Relaxed crystal structures

BaNb3O6 (P4/mmm), relaxed in r2SCAN:
{"group": "P4/mmm", "cell": {"a": 4.105, "c": 16.303}, "sites": [["Ba", "2h", 0.5, 0.5, 0.2606], ["Nb", "2f", 0, 0.5, 0], ["Nb", "2g", 0, 0, 0.1274], ["Nb", "2g", 0, 0, 0.3835], ["O", "1c", 0.5, 0.5, 0], ["O", "4i", 0, 0.5, 0.1302], ["O", "2g", 0, 0, 0.2561], ["O", "4i", 0, 0.5, 0.3733], ["O", "1b", 0, 0, 0.5]]}

Ba3Nb4O12 (I4/mmm), relaxed in r2SCAN:
{"group": "I4/mmm", "cell": {"a": 5.724, "c": 16.213}, "sites": [["Ba", "2b", 0, 0, 0.5], ["Ba", "4e", 0, 0, 0.2466], ["Nb", "8g", 0, 0.5, 0.122], ["O", "4c", 0, 0.5, 0], ["O", "4d", 0, 0.5, 0.25], ["O", "16m", 0.2544, 0.2544, 0.1266]]}
